Relaxed surfaces of ZnSnSb2 (I-42d)

Miller indices refer to the conventional cell with roughly a = 6.3 Å, c = 12.7 Å. A slab's termination, or an adsorbate's site, needn't be the most stable one. Unless it was free, the lattice is the bulk crystal's, which may come from another functional.

A (110) slab with H added as an adsorbate (HSb8Sn4Zn4), relaxed in r2SCAN with the first 8 atoms held:
17
Lattice="7.7479 0 0 -2.6068 7.2962 0 0 0 21.2057" pbc="T T F"
Sb 3.86 2.835 5.711
Sb -1.364 6.346 5.761
Sn 3.687 0.219 6.53
Zn 6.127 3.818 6.543
Sb 0.173 2.792 8.141
Zn 2.755 3.454 8.068
Sn -2.497 7.25 8.203
Sb 2.639 6.13 8.4
Sb 3.859 2.624 10.362
Zn 1.355 7.272 10.449
Sn -1.177 3.545 10.532
Sb -1.144 6.42 10.568
Zn 7.553 0.317 12.228
Sb 2.727 6.249 12.47
Sn 2.757 3.401 12.888
Sb -0.065 2.789 13.017
H 1.945 6.799 13.883

A (110) slab with H added as an adsorbate (HSb8Sn4Zn4), relaxed in r2SCAN with the first 8 atoms held:
17
Lattice="7.7479 0 0 -2.6068 7.2962 0 0 0 21.2057" pbc="T T F"
Sb 3.86 2.835 5.711
Sb -1.364 6.346 5.761
Sn 3.687 0.219 6.53
Zn 6.127 3.818 6.543
Sb 0.173 2.792 8.141
Zn 2.755 3.454 8.068
Sn -2.497 7.25 8.203
Sb 2.639 6.13 8.4
Sb 3.867 2.575 10.355
Sn -1.251 3.623 10.425
Sb -1.102 6.441 10.564
Zn 1.492 7.198 10.585
Zn 4.72 7.215 12.18
Sb 0.276 2.49 12.554
Sn 2.855 3.729 12.759
Sb 2.402 6.513 12.973
H -0.581 3.216 13.839

A (110) slab with CH3 added as an adsorbate (CH3Sb8Sn4Zn4, net moment 0.8 μB), relaxed in r2SCAN with the first 8 atoms held:
20
Lattice="7.7479 0 0 -2.6068 7.2962 0 0 0 21.2057" pbc="T T F"
Sb 3.86 2.835 5.711
Sb -1.364 6.346 5.761
Sn 3.687 0.219 6.53
Zn 6.127 3.818 6.543
Sb 0.173 2.792 8.141
Zn 2.755 3.454 8.068
Sn -2.497 7.25 8.203
Sb 2.639 6.13 8.4
Sb 3.925 2.561 10.268
Sn -1.163 3.541 10.546
Sb -1.118 6.406 10.547
Zn 1.417 7.23 10.555
Zn 7.612 0.273 12.233
Sn 2.649 3.545 12.592
Sb 2.731 6.357 12.62
Sb -0.044 2.755 13.018
H 3.704 1.729 14.332
C 3.691 2.817 14.349
H 4.71 3.199 14.354
H 3.163 3.166 15.236

A (110) slab with CH3 added as an adsorbate (CH3Sb8Sn4Zn4), relaxed in r2SCAN with the first 8 atoms held:
20
Lattice="7.7479 0 0 -2.6068 7.2962 0 0 0 21.2057" pbc="T T F"
Sb 3.86 2.835 5.711
Sb -1.364 6.346 5.761
Sn 3.687 0.219 6.53
Zn 6.127 3.818 6.543
Sb 0.173 2.792 8.141
Zn 2.755 3.454 8.068
Sn -2.497 7.25 8.203
Sb 2.639 6.13 8.4
Sb 3.871 2.638 10.363
Zn 1.376 7.28 10.439
Sn -1.169 3.563 10.537
Sb -1.132 6.436 10.568
Zn 7.578 0.349 12.228
Sb 2.731 6.319 12.495
Sn 2.777 3.467 12.871
Sb -0.037 2.823 13.019
H 4.177 0.805 14.177
H 0.722 6.537 14.324
C 1.694 7.022 14.265
H 2.284 6.791 15.149
